Relaxed structures: I4/mmm WSi2(101) on R-3c Al2O3(0001)

6 cells of WSi2(101) on 4 of Al2O3(0001), with [10-1] along [10-10]; the film is strained by −1.2% and −2.4% in the plane and +1.1% along its normal. The learned potential PET-MAD placed the film on the substrate, for up to three pairs of terminations. DFT then relaxed up to 6 Å on each side of the interface, with the rest of the substrate held and the rest of the film rigid, and the same atoms of each slab alone.

The interface (64 Al, 96 O, 48 Si and 24 W atoms), relaxed in r2SCAN+rVV10:
232
Lattice="0 8.2256 0 -9.4981 0 0 0 0 43.2" pbc="T T F"
Al -4.748 2.742 7.431
Al 0.001 2.742 7.431
Al -7.123 6.855 7.431
Al -2.374 6.855 7.431
O -6.249 0.062 7.623
O -1.5 0.062 7.623
O -8.694 1.268 7.623
O -3.945 1.268 7.623
O -6.427 2.781 7.623
O -1.678 2.781 7.623
O -8.623 4.175 7.623
O -3.874 4.175 7.623
O -6.32 5.381 7.623
O -1.571 5.381 7.623
O -8.802 6.894 7.623
O -4.053 6.894 7.623
Al -7.123 1.37 8.506
Al -2.374 1.37 8.506
Al -4.749 5.483 8.506
Al 0 5.483 8.506
Al -4.749 0 8.769
Al 0 0 8.769
Al -7.123 4.112 8.769
Al -2.374 4.112 8.769
O -7.861 0.089 9.77
O -3.112 0.089 9.77
O -5.646 1.371 9.771
O -0.896 1.371 9.771
O -7.864 2.649 9.769
O -3.115 2.649 9.769
O -5.486 4.202 9.77
O -0.737 4.202 9.77
O -8.02 5.484 9.771
O -3.271 5.484 9.771
O -5.489 6.762 9.769
O -0.74 6.762 9.769
Al -4.749 2.741 10.645
Al 0 2.741 10.645
Al -7.123 6.854 10.645
Al -2.375 6.854 10.645
Al -7.124 1.371 11.101
Al -2.375 1.371 11.101
Al -4.749 5.484 11.101
Al 0 5.484 11.101
O -8.771 1.482 11.947
O -4.022 1.482 11.947
O -6.203 2.742 11.947
O -1.454 2.742 11.947
O -8.771 4.001 11.947
O -4.022 4.001 11.947
O -6.396 5.595 11.947
O -1.647 5.595 11.947
O -8.578 6.855 11.947
O -3.829 6.855 11.947
O -6.396 8.114 11.947
O -1.647 8.114 11.947
Al -4.749 0 12.785
Al 0 0 12.785
Al -7.124 4.113 12.785
Al -2.375 4.113 12.785
Al -4.749 2.742 13.268
Al 0 2.742 13.268
Al -7.124 6.855 13.268
Al -2.375 6.855 13.268
O -8.044 0 14.106
O -3.295 0 14.106
O -5.476 1.26 14.106
O -0.727 1.26 14.106
O -7.851 2.853 14.106
O -3.102 2.853 14.106
O -5.669 4.113 14.106
O -0.92 4.113 14.106
O -7.851 5.372 14.106
O -3.102 5.372 14.106
O -5.476 6.966 14.106
O -0.727 6.966 14.106
Al -7.124 1.371 14.944
Al -2.375 1.371 14.944
Al -4.749 5.484 14.944
Al 0 5.484 14.944
Al -4.749 0 15.426
Al 0 0 15.426
Al -7.124 4.113 15.426
Al -2.375 4.113 15.426
O -6.396 0.111 16.265
O -1.647 0.111 16.265
O -8.578 1.371 16.265
O -3.829 1.371 16.265
O -6.396 2.631 16.265
O -1.647 2.631 16.265
O -8.771 4.224 16.265
O -4.022 4.224 16.265
O -6.203 5.484 16.265
O -1.454 5.484 16.265
O -8.771 6.743 16.265
O -4.022 6.743 16.265
Al -4.749 2.742 17.103
Al 0 2.742 17.103
Al -7.124 6.855 17.103
Al -2.375 6.855 17.103
Al -7.124 1.371 17.585
Al -2.375 1.371 17.585
Al -4.749 5.484 17.585
Al 0 5.484 17.585
O -5.476 1.482 18.423
O -0.727 1.482 18.423
O -8.044 2.742 18.423
O -3.295 2.742 18.423
O -5.476 4.001 18.423
O -0.727 4.001 18.423
O -7.851 5.595 18.423
O -3.102 5.595 18.423
O -5.669 6.855 18.423
O -0.92 6.855 18.423
O -7.851 8.114 18.423
O -3.102 8.114 18.423
Al -0.003 0 19.227
Al -7.113 4.114 19.243
Al -4.751 0 19.274
Al -2.389 4.115 19.257
Al -0.017 2.742 19.744
Al -7.111 6.851 19.747
Al -2.385 6.86 19.747
Al -4.744 2.734 19.767
O -8.787 1.241 20.51
O -8.767 6.914 20.534
O -6.192 0.035 20.588
O -1.499 0.011 20.588
O -6.409 2.79 20.554
O -1.641 2.852 20.633
O -8.624 4.139 20.65
O -3.834 4.122 20.567
O -1.655 5.347 20.56
O -6.421 5.361 20.601
O -4.004 6.964 20.619
O -4.014 1.266 20.706
Al -0.075 5.507 21.417
Al -7.216 1.333 21.459
Al -2.339 1.391 21.612
Al -4.75 5.473 21.587
Al -7.08 4.047 21.841
Al -0.014 8.203 21.799
Al -2.427 4.085 21.868
Al -4.724 8.168 21.906
O -7.906 0.029 22.582
O -7.82 2.624 22.617
O -5.463 4.098 22.599
O -0.661 6.741 22.587
O -0.823 1.336 22.68
O -3.205 5.461 22.718
O -5.512 6.769 22.666
O -3.123 2.682 22.785
O -0.844 4.201 22.938
O -3.079 0.072 22.965
O -5.532 1.149 23.101
O -7.787 5.239 23.124
Al -9.397 2.659 23.357
Al -4.761 2.769 23.439
Al -2.203 6.728 23.41
Al -7.101 6.928 23.39
Si -2.896 0.52 24.812
Si -1.118 4.646 24.786
Si -7.577 4.77 24.849
Si -5.856 0.708 24.873
Si -9.108 0.618 25.119
Si -4.397 4.909 25.105
W -2.824 3.043 25.935
W -9.111 3.027 26.011
W -5.894 3.074 26.012
W -1.234 7.136 25.964
W -7.485 7.185 26.012
W -4.384 7.165 26.088
Si -9.103 5.432 26.827
Si -7.479 1.334 26.872
Si -4.377 1.303 26.921
Si -1.242 1.306 26.866
Si -5.975 5.426 26.917
Si -2.774 5.41 26.911
Si -7.54 3.687 27.913
Si -4.355 3.679 27.908
Si -1.192 3.677 27.879
Si -9.121 7.788 27.913
Si -5.953 7.799 27.948
Si -2.769 7.786 27.915
W -9.119 1.916 28.939
W -2.776 1.924 28.934
W -1.202 6.024 28.939
W -5.947 1.924 28.956
W -7.538 6.033 28.953
W -4.36 6.025 28.962
Si -7.537 0.16 29.913
Si -4.362 0.156 29.921
Si -1.2 0.154 29.915
Si -9.118 4.264 29.91
Si -5.951 4.267 29.921
Si -2.778 4.261 29.926
Si -7.531 2.501 30.931
Si -4.365 2.501 30.931
Si -1.199 2.501 30.931
Si -9.114 6.614 30.931
Si -5.948 6.614 30.931
Si -2.782 6.614 30.931
W -9.115 0.741 31.902
W -5.949 0.741 31.902
W -2.783 0.741 31.902
W -7.532 4.854 31.902
W -4.366 4.854 31.902
W -1.2 4.854 31.902
Si -9.113 3.098 32.939
Si -5.947 3.098 32.939
Si -2.781 3.098 32.939
Si -7.53 7.211 32.939
Si -4.364 7.211 32.939
Si -1.198 7.211 32.939
Si -7.53 1.345 33.939
Si -4.364 1.345 33.939
Si -1.198 1.345 33.939
Si -9.113 5.457 33.939
Si -5.947 5.457 33.939
Si -2.781 5.457 33.939
W -7.529 3.705 34.844
W -4.363 3.705 34.844
W -1.197 3.705 34.844
W -9.112 7.818 34.844
W -5.946 7.818 34.844
W -2.78 7.818 34.844
Si -9.112 1.959 35.824
Si -5.946 1.959 35.824
Si -2.78 1.959 35.824
Si -7.529 6.072 35.824
Si -4.363 6.072 35.824
Si -1.197 6.072 35.824

The strained slab of I4/mmm WSi2(101) alone (48 Si and 24 W atoms), relaxed in r2SCAN+rVV10:
72
Lattice="0 8.2256 0 -9.4981 0 0 0 0 24" pbc="T T F"
Si -9.163 0.677 6.582
Si -5.997 0.677 6.582
Si -2.831 0.677 6.582
Si -7.58 4.79 6.582
Si -4.414 4.79 6.582
Si -1.248 4.789 6.582
W -9.163 3.059 7.579
W -5.997 3.059 7.579
W -2.831 3.059 7.579
W -7.58 7.172 7.579
W -4.414 7.172 7.579
W -1.248 7.172 7.579
Si -7.58 1.321 8.453
Si -4.414 1.321 8.453
Si -1.248 1.321 8.453
Si -9.163 5.434 8.453
Si -5.997 5.434 8.453
Si -2.831 5.434 8.453
Si -7.58 3.682 9.477
Si -4.414 3.682 9.477
Si -1.248 3.682 9.477
Si -9.163 7.795 9.477
Si -5.997 7.795 9.477
Si -2.831 7.795 9.477
W -9.163 1.915 10.515
W -5.997 1.915 10.515
W -2.831 1.915 10.515
W -7.58 6.027 10.515
W -4.414 6.027 10.515
W -1.248 6.027 10.515
Si -7.58 0.15 11.489
Si -4.414 0.15 11.489
Si -1.248 0.15 11.489
Si -9.163 4.263 11.489
Si -5.997 4.263 11.489
Si -2.831 4.263 11.489
Si -7.58 2.498 12.5
Si -4.414 2.498 12.5
Si -1.248 2.498 12.5
Si -9.163 6.611 12.5
Si -5.997 6.611 12.5
Si -2.831 6.611 12.5
W -9.163 0.738 13.471
W -5.997 0.738 13.471
W -2.831 0.738 13.471
W -7.58 4.851 13.471
W -4.414 4.851 13.471
W -1.248 4.851 13.471
Si -9.161 3.095 14.507
Si -5.995 3.095 14.507
Si -2.829 3.095 14.507
Si -7.578 7.208 14.507
Si -4.412 7.208 14.507
Si -1.246 7.208 14.507
Si -7.578 1.342 15.507
Si -4.412 1.342 15.507
Si -1.246 1.342 15.507
Si -9.161 5.454 15.507
Si -5.995 5.454 15.507
Si -2.829 5.454 15.507
W -7.578 3.702 16.412
W -4.412 3.702 16.412
W -1.246 3.702 16.412
W -9.161 7.815 16.412
W -5.995 7.815 16.412
W -2.829 7.815 16.412
Si -9.16 1.956 17.392
Si -5.994 1.956 17.392
Si -2.828 1.956 17.392
Si -7.577 6.069 17.392
Si -4.411 6.069 17.392
Si -1.245 6.069 17.392
